Relaxed structures from a DFT study of one added water molecule (whole or as two hydroxyls) in amorphous In-Ga-Zn oxide (In:Ga:Zn = 1:1:4)

They can include metastable forms and reference structures, such as a clean host or a free molecule. Learned potentials proposed many of the starting structures, and made any amorphous part.

A periodic cell (Ga12H2In12O85Zn48), relaxed in r2SCAN:
159
Lattice="12.5053 0 0 0 12.5053 0 0 0 12.5053" pbc="T T T"
O 0.449 8.01 0.008
O 1.217 1.762 0.297
Zn 3.49 8.486 0.483
O 5.363 10.966 0.547
O 10.532 12.164 0.532
Ga 3.693 5.192 0.577
In 7.721 5.249 0.576
O 9.834 5.704 0.636
Zn 10.901 7.538 0.581
O 5.425 8.038 0.751
H 9.577 9.539 0.947
Zn 6.692 9.572 0.851
O 6.406 3.133 1.013
O 1.748 5.216 0.986
In 10.96 1.734 1.105
O 0.537 11.045 1.104
Ga 7.517 1.656 1.168
Zn 1.25 3.373 1.404
O 10.332 9.333 1.525
Zn 1.376 0.265 1.615
Zn 0.915 9.253 1.605
O 9.091 2.409 1.747
O 11.856 3.489 2.098
O 2.415 8.162 2.106
O 3.189 0.428 2.201
O 11.785 6.769 2.24
In 5.019 12.019 2.241
Zn 10.745 5.056 2.257
O 4.28 5.192 2.38
O 7.063 5.884 2.414
Zn 1.217 6.476 2.354
Zn 5.461 6.97 2.419
In 11.267 11.199 2.388
O 6.746 0.611 2.466
O 12.188 0.72 2.624
Zn 5.922 4.11 2.616
O 7.134 9.645 2.679
O 12.234 9.33 3.325
O 1.908 3.128 3.351
Zn 8.909 3.133 3.59
Ga 11.069 7.863 3.571
Zn 2.998 1.54 3.784
O 9.619 4.939 3.842
O 9.251 7.99 3.817
Ga 8.596 9.723 3.76
O 9.71 11.195 3.792
In 12.311 2.589 3.938
Zn 8.208 6.288 3.944
O 7.022 3.305 3.962
Zn 3.083 4.62 3.959
Zn 3.01 8.019 3.976
Zn 6.331 1.468 4.149
O 4.961 7.853 4.084
O 1.903 6.296 4.202
Zn 5.892 9.541 4.179
O 5.185 11.345 4.216
O 10.193 1.927 4.391
O 4.616 2.229 4.61
Zn 9.236 0.283 4.712
Zn 0.695 9.625 4.979
O 11.453 6.839 5.069
O 2.656 9.519 5.165
O 2.633 0.303 5.323
O 7.544 9.951 5.348
Zn 3.624 11.182 5.311
Zn 5.911 4.016 5.426
O 12.264 4.364 5.423
O 6.95 5.787 5.438
O 7.497 0.703 5.543
O 4.207 5.109 5.529
O 12.473 11.301 5.502
Ga 0.62 6.138 5.557
Zn 10.354 4.974 5.668
O 0.072 1.744 5.81
Zn 5.22 6.85 5.779
Ga 0.987 0.178 6.121
Zn 10.714 1.944 6.341
O 0.746 8.098 6.297
Zn 4.149 1.879 6.436
O 10.049 9.301 6.428
Zn 10.855 11.055 6.496
In 6.575 11.6 6.492
Zn 11.272 7.889 6.732
O 9.422 3.351 6.811
O 9.89 0.252 6.928
Ga 8.344 9.091 6.941
O 4.793 10.569 6.929
O 5.992 2.93 7.043
O 2.516 2.957 6.989
Zn 0.58 3.382 6.994
O 9.57 6.25 7.003
Zn 3.144 4.766 7.108
Ga 7.741 6.091 7.077
O 7.036 7.812 7.151
In 2.482 8.765 7.217
O 1.277 5.582 7.288
O 4.277 7.684 7.342
In 7.861 1.935 7.361
O 1.119 0.284 7.926
O 7.394 10.285 7.973
O 4.071 0.837 8.088
O 6.816 0.371 8.345
Zn 2.329 1.643 8.443
In 5.697 9.027 8.37
O 11.389 10.857 8.384
Zn 3.888 11.488 8.432
O 11.954 2.893 8.532
O 7.074 5.227 8.525
Zn 10.159 3.604 8.636
O 2.369 10.338 8.62
Zn 5.631 3.941 8.667
O 11.772 7.501 8.661
O 3.915 4.871 8.947
Ga 0.779 6.44 8.878
Zn 9.993 6.702 8.894
In 10.34 0.169 9.049
Zn 0.636 11.396 9.099
O 9.121 1.944 9.203
Zn 3.894 6.769 9.182
O 2.135 7.687 9.186
O 9.008 8.395 9.177
Zn 5.316 1.026 9.574
Zn 7.38 11.412 9.564
In 10.939 9.338 9.695
O 9.975 5.088 9.836
O 5.406 10.797 9.832
O 5.259 7.81 10.023
O 2.046 2.407 10.15
O 6.079 2.705 10.136
Zn 7.975 5.329 10.149
O 9.204 11.347 10.161
Zn 2.679 4.228 10.32
O 1.013 5.332 10.338
Zn 2.057 9.312 10.311
O 12.036 0.251 10.38
In 0.032 2.285 10.484
Zn 7.983 2.176 10.748
O 0.212 10.023 10.689
Ga 8.584 8.389 11.041
O 4.135 0.411 11.105
O 7.561 6.887 11.444
O 10.38 8.162 11.365
O 8.209 3.978 11.517
Ga 4.49 11.136 11.453
Ga 5.602 7.073 11.644
Zn 10.213 4.461 11.679
O 3.146 9.893 11.734
Zn 2.899 1.663 11.84
O 11.104 2.812 11.817
Zn 5.529 3.402 11.815
H 0.26 8.672 11.802
Zn 1.402 6.406 11.884
Zn 12.111 11.504 11.91
O 3.566 3.619 12.049
O 3.391 6.72 11.976
O 7.766 0.788 12.071
O 8.07 9.814 12.08
Zn 8.883 11.679 12.058
O 5.609 5.36 12.326

A periodic cell (Ga12H2In12O85Zn48), relaxed in HSE06:
159
Lattice="12.5053 0 0 0 12.5053 0 0 0 12.5053" pbc="T T T"
O 0.456 8.009 0.008
O 1.232 1.754 0.325
Zn 3.49 8.488 0.474
O 5.354 10.974 0.546
O 10.533 12.176 0.53
Ga 3.697 5.192 0.569
In 7.73 5.279 0.561
O 9.838 5.701 0.636
Zn 10.903 7.538 0.59
O 5.425 8.044 0.74
Zn 6.687 9.585 0.857
O 6.42 3.138 1.005
O 1.756 5.212 0.988
H 9.576 9.534 0.952
In 10.962 1.737 1.107
O 0.52 11.047 1.104
Ga 7.515 1.659 1.173
Zn 1.245 3.369 1.42
O 10.33 9.336 1.529
Zn 1.365 0.261 1.625
Zn 0.897 9.257 1.611
O 9.097 2.376 1.763
O 11.85 3.481 2.115
O 2.411 8.177 2.1
O 3.172 0.408 2.235
O 11.79 6.774 2.248
In 4.998 12.03 2.225
Zn 10.751 5.059 2.259
Zn 1.227 6.484 2.348
O 4.288 5.188 2.367
O 7.074 5.887 2.398
Zn 5.467 6.967 2.405
In 11.252 11.205 2.369
O 6.709 0.626 2.455
O 12.166 0.718 2.624
Zn 5.943 4.116 2.597
O 7.155 9.614 2.68
O 12.228 9.338 3.332
O 1.9 3.119 3.368
Zn 8.909 3.129 3.594
Ga 11.078 7.866 3.577
Zn 2.997 1.535 3.807
O 9.617 4.936 3.84
O 9.265 7.993 3.826
Ga 8.608 9.72 3.758
O 9.709 11.197 3.776
In 12.301 2.577 3.941
Zn 3.083 4.622 3.947
Zn 8.21 6.287 3.938
O 7.016 3.303 3.961
Zn 3.016 8.031 3.962
O 4.964 7.85 4.072
Zn 6.331 1.464 4.155
O 1.906 6.297 4.197
Zn 5.904 9.542 4.165
O 5.161 11.319 4.168
O 10.193 1.926 4.406
O 4.617 2.214 4.631
Zn 9.241 0.279 4.716
Zn 0.699 9.635 4.981
O 11.467 6.84 5.068
O 2.656 9.515 5.168
O 2.63 0.295 5.347
O 7.554 9.961 5.346
Zn 3.629 11.18 5.295
Zn 5.916 4.007 5.432
O 12.266 4.366 5.421
O 6.951 5.79 5.443
O 4.207 5.096 5.527
Ga 0.627 6.137 5.55
O 12.486 11.296 5.546
O 7.494 0.687 5.55
Zn 10.36 4.971 5.66
O 0.07 1.743 5.804
Zn 5.211 6.837 5.76
Ga 0.987 0.187 6.139
O 0.754 8.1 6.297
Zn 10.711 1.934 6.353
O 10.052 9.295 6.435
Zn 4.142 1.883 6.455
Zn 10.866 11.045 6.523
In 6.594 11.592 6.508
Zn 11.281 7.888 6.726
O 9.401 3.329 6.813
O 9.897 0.24 6.941
Ga 8.346 9.095 6.927
O 4.817 10.577 6.915
O 2.51 2.953 7.013
Zn 0.579 3.382 6.984
O 9.569 6.236 6.999
O 6.001 2.931 7.054
Zn 3.142 4.759 7.108
Ga 7.743 6.093 7.076
O 7.055 7.814 7.154
In 2.484 8.765 7.207
O 1.285 5.591 7.276
O 4.283 7.701 7.33
In 7.853 1.927 7.362
O 1.091 0.304 7.942
O 7.394 10.269 7.974
O 4.062 0.831 8.104
O 6.809 0.367 8.332
In 5.706 9.015 8.356
O 11.357 10.838 8.417
Zn 3.903 11.473 8.422
Zn 2.329 1.635 8.462
O 11.941 2.918 8.522
O 7.08 5.242 8.528
Zn 10.134 3.597 8.63
O 2.359 10.344 8.586
Zn 5.644 3.954 8.672
O 11.784 7.491 8.655
O 3.918 4.878 8.942
Ga 0.8 6.447 8.863
Zn 10.005 6.693 8.88
In 10.299 0.143 9.058
Zn 0.611 11.395 9.085
O 9.111 1.931 9.202
Zn 3.902 6.778 9.169
O 2.146 7.698 9.168
O 9.033 8.388 9.199
Zn 5.307 1.036 9.578
Zn 7.351 11.406 9.56
In 10.972 9.294 9.699
O 9.96 5.085 9.832
O 5.39 10.791 9.827
O 5.276 7.806 10.011
O 6.08 2.709 10.136
O 2.008 2.414 10.16
Zn 7.975 5.343 10.155
O 9.157 11.366 10.173
Zn 2.674 4.226 10.309
O 1.028 5.356 10.325
Zn 2.063 9.334 10.288
O 11.995 0.257 10.37
In 12.501 2.276 10.445
O 0.218 10.024 10.685
Zn 7.978 2.182 10.752
O 4.127 0.413 11.111
Ga 8.602 8.4 11.052
O 7.569 6.902 11.448
O 10.394 8.171 11.375
O 8.208 3.988 11.525
Ga 4.486 11.142 11.451
Ga 5.607 7.082 11.64
Zn 10.21 4.454 11.673
O 3.152 9.893 11.72
Zn 2.886 1.677 11.835
O 11.142 2.826 11.834
Zn 5.538 3.416 11.816
H 0.271 8.669 11.807
Zn 1.412 6.402 11.887
Zn 12.105 11.508 11.903
O 3.577 3.63 12.035
O 3.4 6.718 11.979
O 7.761 0.798 12.081
O 8.09 9.805 12.107
Zn 8.875 11.688 12.068
O 5.622 5.374 12.321

A periodic cell (Ga12H2In12O85Zn48), relaxed in r2SCAN:
159
Lattice="12.5053 0 0 0 12.5053 0 0 0 12.5053" pbc="T T T"
O 1.202 1.845 0.311
Zn 11.085 7.344 0.399
H 9.413 9.645 0.372
In 7.811 5.36 0.61
O 9.939 5.684 0.576
Zn 3.618 8.403 0.592
O 5.299 10.988 0.554
Ga 3.706 5.168 0.692
O 5.544 8.066 0.683
Zn 6.75 9.714 0.675
O 10.712 12.343 0.828
Zn 1.115 9.385 0.875
O 8.79 10.346 0.854
O 1.763 5.272 1.061
O 6.05 2.796 1.18
Ga 7.516 1.722 1.252
O 0.579 11.153 1.27
In 10.947 1.863 1.355
Zn 1.269 3.452 1.418
Zn 1.461 0.373 1.647
O 9.016 2.688 1.7
H 9.12 10.621 1.752
O 3.308 0.718 2.036
O 2.353 8.327 2.073
O 11.878 3.575 2.231
Zn 1.144 6.715 2.244
In 5.062 12.189 2.159
Zn 10.713 5.108 2.314
O 11.685 6.83 2.314
O 4.267 5.157 2.452
O 7.102 5.885 2.457
Zn 5.921 7.431 2.509
O 7.003 0.525 2.645
Zn 5.89 4.146 2.592
O 6.921 9.301 2.691
O 12.404 0.894 2.83
In 11.553 11.447 2.923
O 1.978 3.236 3.369
O 11.975 9.396 3.427
O 9.449 11.015 3.352
Zn 8.837 3.116 3.654
Ga 11.026 7.84 3.717
O 9.186 7.893 3.73
Zn 3.005 1.604 3.765
Ga 8.399 9.542 3.792
O 9.637 4.865 3.933
Zn 2.957 8.135 3.923
Zn 8.559 0.12 4.003
In 0.031 2.795 4.048
O 6.939 3.307 3.995
Zn 3.067 4.806 3.954
O 9.859 1.534 4.107
Zn 8.192 6.164 4.054
O 4.898 7.902 4.145
O 5.032 11.42 4.075
O 1.824 6.42 4.193
Zn 6.233 1.482 4.273
Zn 5.704 9.662 4.281
O 4.547 2.176 4.745
Zn 0.598 9.651 4.992
O 2.357 0.241 5.052
O 11.389 6.851 5.226
O 2.547 9.583 5.195
Zn 3.538 11.268 5.282
O 12.16 11.385 5.283
O 7.44 9.938 5.377
Zn 5.873 4.006 5.498
O 12.303 4.405 5.508
O 6.903 5.79 5.514
O 7.375 0.584 5.613
O 4.173 5.095 5.596
Ga 0.613 6.219 5.606
O 12.327 1.762 5.819
Zn 10.364 4.942 5.769
Zn 5.134 6.85 5.798
Ga 0.796 0.197 5.98
Zn 10.385 1.64 5.96
O 0.666 8.198 6.363
O 9.962 9.277 6.39
Zn 4.158 1.903 6.572
Zn 10.697 11.068 6.592
O 9.444 3.212 6.745
In 6.521 11.611 6.769
Zn 11.269 7.981 6.913
Ga 8.263 9.08 6.935
O 4.707 10.63 6.865
O 2.391 2.872 6.978
O 9.745 0.22 7.131
O 6.022 2.831 7.089
Zn 0.444 3.298 7.085
Zn 3.037 4.679 7.106
O 9.532 6.16 7.094
Ga 7.702 6.051 7.163
O 1.3 5.674 7.306
O 7.044 7.777 7.304
In 2.439 8.784 7.26
O 4.251 7.736 7.369
In 7.889 1.799 7.452
O 1.062 0.179 7.771
O 4.023 0.795 8.14
O 7.385 10.214 8.11
Zn 2.208 1.545 8.441
O 11.327 10.811 8.426
Zn 3.726 11.436 8.427
In 5.653 8.977 8.54
O 6.859 0.248 8.635
Zn 10.174 3.523 8.576
O 7.051 5.106 8.556
O 11.994 2.935 8.71
Zn 5.599 3.842 8.711
O 2.212 10.294 8.698
O 11.796 7.498 8.813
O 3.89 4.782 8.906
Ga 0.793 6.418 8.946
Zn 10.075 6.61 8.944
In 10.38 0.217 9.148
Zn 3.857 6.685 9.125
Zn 0.571 11.406 9.112
O 9.094 1.958 9.289
O 2.147 7.662 9.261
O 9.207 8.315 9.34
Zn 5.256 0.909 9.679
O 5.007 10.654 9.777
O 9.913 4.98 9.852
Zn 7.473 11.16 9.858
O 5.306 7.543 9.997
In 10.86 9.497 10.006
O 2.098 2.319 10.163
O 5.995 2.639 10.214
Zn 7.936 5.208 10.18
Zn 2.719 4.152 10.328
O 12.09 0.324 10.419
O 1.058 5.251 10.355
Zn 1.856 9.236 10.418
O 9.411 11.341 10.41
In 0.103 2.352 10.66
Zn 7.887 2.152 10.776
O 0.157 10.2 10.822
Ga 8.389 8.358 11.002
O 4.073 0.334 11.181
O 7.21 9.707 11.218
O 7.582 6.768 11.46
Ga 4.323 11.034 11.484
O 8.125 3.924 11.64
Zn 10.149 4.318 11.673
Ga 5.56 6.948 11.68
Zn 2.951 1.677 11.934
Zn 5.514 3.349 11.92
Zn 1.478 6.367 11.874
O 2.943 9.825 11.916
O 11.115 2.765 11.965
O 3.494 6.675 12.046
O 10.005 8.681 11.954
O 3.535 3.638 12.088
Zn 12.161 11.709 12.064
O 7.775 0.821 12.176
Zn 9.149 12.005 12.211
O 5.676 5.269 12.471
O 0.415 7.822 12.472

A periodic cell (Ga12H2In12O85Zn48), relaxed in HSE06:
159
Lattice="12.5053 0 0 0 12.5053 0 0 0 12.5053" pbc="T T T"
O 1.209 1.823 0.325
Zn 11.077 7.347 0.418
H 9.405 9.656 0.385
O 5.305 11.009 0.536
In 7.812 5.373 0.605
O 9.931 5.683 0.59
Zn 3.605 8.402 0.573
Ga 3.699 5.16 0.684
O 5.531 8.071 0.68
Zn 6.738 9.719 0.669
O 10.717 12.355 0.816
Zn 1.104 9.38 0.89
O 8.787 10.356 0.859
O 1.761 5.26 1.056
O 6.07 2.799 1.173
Ga 7.522 1.718 1.257
In 10.961 1.862 1.346
O 0.564 11.148 1.273
Zn 1.264 3.438 1.421
Zn 1.458 0.363 1.661
O 9.033 2.651 1.709
H 9.109 10.631 1.755
O 3.307 0.696 2.059
O 2.353 8.325 2.066
In 5.055 12.184 2.147
O 11.875 3.562 2.247
Zn 1.147 6.708 2.238
Zn 10.719 5.105 2.321
O 11.685 6.83 2.329
O 4.26 5.136 2.437
O 7.107 5.885 2.446
Zn 5.926 7.433 2.499
O 6.98 0.529 2.645
Zn 5.895 4.144 2.578
O 6.935 9.284 2.683
O 12.383 0.884 2.834
In 11.545 11.446 2.913
O 9.447 11.011 3.336
O 1.974 3.224 3.377
O 11.963 9.407 3.436
Zn 8.838 3.108 3.655
Ga 11.031 7.843 3.725
O 9.195 7.892 3.741
Zn 3.012 1.597 3.778
Ga 8.407 9.534 3.777
Zn 3.07 4.803 3.946
O 9.636 4.859 3.936
Zn 2.962 8.136 3.913
Zn 8.543 0.109 3.999
In 0.038 2.794 4.048
O 6.934 3.314 3.994
Zn 8.192 6.154 4.05
O 5.007 11.383 4.027
O 9.829 1.519 4.131
O 4.901 7.896 4.139
O 1.827 6.418 4.189
Zn 6.241 1.489 4.283
Zn 5.719 9.654 4.271
O 4.552 2.157 4.76
Zn 0.6 9.664 4.995
O 2.343 0.239 5.06
O 11.403 6.861 5.231
O 2.549 9.578 5.19
Zn 3.533 11.269 5.252
O 12.161 11.388 5.297
O 7.449 9.934 5.359
Zn 5.887 4.007 5.51
O 12.308 4.41 5.501
O 6.912 5.796 5.527
O 7.361 0.567 5.629
O 4.178 5.089 5.594
Ga 0.62 6.225 5.601
O 12.319 1.769 5.806
Zn 10.374 4.949 5.763
Zn 5.132 6.843 5.79
Ga 0.786 0.206 5.984
Zn 10.377 1.637 5.969
O 0.682 8.206 6.361
O 9.961 9.276 6.403
Zn 4.161 1.918 6.589
Zn 10.698 11.067 6.6
O 9.421 3.193 6.759
O 4.708 10.659 6.836
In 6.515 11.613 6.788
Zn 11.286 7.994 6.915
Ga 8.255 9.086 6.906
O 2.39 2.877 6.992
O 9.743 0.215 7.143
O 6.034 2.833 7.101
Zn 0.443 3.299 7.076
Zn 3.039 4.681 7.107
O 9.539 6.141 7.102
Ga 7.714 6.052 7.171
In 2.45 8.791 7.248
O 1.314 5.689 7.292
O 7.067 7.777 7.318
O 4.266 7.762 7.369
In 7.887 1.788 7.458
O 1.029 0.205 7.775
O 4.018 0.794 8.148
O 7.377 10.204 8.098
Zn 2.211 1.54 8.443
O 11.308 10.803 8.44
Zn 3.745 11.424 8.416
O 6.86 0.24 8.634
Zn 10.155 3.516 8.582
O 7.057 5.123 8.567
In 5.676 8.954 8.557
O 11.989 2.976 8.707
Zn 5.612 3.857 8.719
O 2.204 10.307 8.665
O 11.81 7.492 8.8
O 3.894 4.792 8.903
Ga 0.812 6.434 8.929
Zn 10.101 6.603 8.942
In 10.356 0.199 9.149
Zn 3.859 6.696 9.123
Zn 0.553 11.405 9.089
O 2.157 7.682 9.241
O 9.089 1.94 9.294
O 9.236 8.301 9.383
Zn 5.255 0.921 9.676
O 5.005 10.627 9.768
O 9.903 4.981 9.859
Zn 7.479 11.141 9.852
O 5.315 7.531 10.002
In 10.851 9.507 10.023
O 2.065 2.326 10.164
O 6 2.644 10.216
Zn 7.94 5.22 10.193
Zn 2.711 4.152 10.316
O 1.078 5.281 10.339
O 12.056 0.333 10.408
Zn 1.861 9.265 10.393
O 9.408 11.333 10.416
In 0.075 2.346 10.626
Zn 7.885 2.159 10.783
O 0.148 10.203 10.813
Ga 8.404 8.356 11.026
O 4.061 0.327 11.165
O 7.216 9.695 11.216
O 7.584 6.775 11.476
Ga 4.325 11.036 11.471
O 8.127 3.931 11.655
Zn 10.146 4.321 11.68
Ga 5.558 6.95 11.688
Zn 2.932 1.679 11.912
Zn 5.518 3.359 11.923
Zn 1.474 6.366 11.879
O 2.948 9.83 11.899
O 11.164 2.802 11.985
O 3.495 6.668 12.047
O 10.004 8.695 11.984
O 3.541 3.638 12.074
Zn 12.161 11.713 12.058
O 7.78 0.826 12.181
Zn 9.146 12.008 12.217
O 5.681 5.276 12.472
O 0.408 7.815 12.488
